Computed properties of K6Ag2IBr3 (C2)

This crystal was modelled from Cs3AuI2 (Immm; itself a constructed crystal) by replacing 75% of the I by Br in an ordered pattern, then replacing Cs by K, then replacing Au by Ag.

How was it computed?
Our DFT code relaxed the cell in HSE06, with our DFT code's soft PAW datasets, plane waves to 420 eV, Gaussian smearing of 0.02 eV, and energies, forces and stresses corrected to twice the k-points along each axis by r2SCAN's change. A copy was also relaxed with r2SCAN (our DFT code) and the machine-learned potential PET-MAD-S 1.6.

Computing times, on virtual CPUs of a shared Intel Xeon server
Method | k-points | One run
HSE06 (our DFT code) | 2×2×2 | 2.6 min on 1 CPU
r2SCAN (our DFT code) | 4×4×3 | 3 min on 2 CPUs
MS-B86bl (VASP) | 4×4×3 | not given
r2SCAN+D4 (our DFT code) | 4×4×3 | 2 min on 1 CPU
HISS (our DFT code) | 2×2×2 | 2.8 min on 1 CPU
PET-MAD-S 1.6 | n/a | under 1 s on 1 CPU
One run is the wall time to compute the 12-atom cell from scratch, at fixed geometry with those k-points, plus any analysis of its bands, orbitals and charges, which differs between methods. Semilocal runs correct the energies, forces and stresses of HSE06 (our DFT code) and HISS (our DFT code) for a coarse k-mesh, and a single run's time leaves them out.

Spin-orbit coupling is left out of the properties listed below, though the crystal holds I. The formation energy's elemental references include the Br2 molecule and the I2 molecule. The HSE06 k-mesh is coarse, which can put its gap about 0.05 eV off.

Where are the atoms?
data_K6Ag2IBr3
_symmetry_space_group_name_H-M 'C2'
_symmetry_Int_Tables_number 5
_cell_length_a 8.434
_cell_length_b 14.752
_cell_length_c 8.424
_cell_angle_alpha 90
_cell_angle_beta 109.94
_cell_angle_gamma 90
loop_
_atom_site_label
_atom_site_fract_x
_atom_site_fract_y
_atom_site_fract_z
Br1 0 0.9159 0.5
I1 0 0.4132 0
Br2 0 0.5826 0.5
Br3 0 0.0846 0
K1 0.2584 0.2439 0.2567
K2 0.2417 0.0777 0.7447
K3 0.2405 0.9287 0.2559
Ag1 0 0.2529 0.5
Ag2 0 0.7503 0

What does the calculation predict?
Property | HSE06 | r2SCAN | PET-MAD-S 1.6
Band gap (eV) | 2.37 | 2.30 | n/a
Formation energy (eV/atom) | −1.168 | −1.253 | −1.263
Volume per atom (Å³) | 41.05 | 39.32 | 39.11
Bulk modulus (GPa) | n/a | n/a | 12
Harmonic-mean electron mass (m_e) | n/a | 0.791 | n/a

What is known of its stability?
At 0 K, HSE06 finds no imaginary vibration at the zone centre.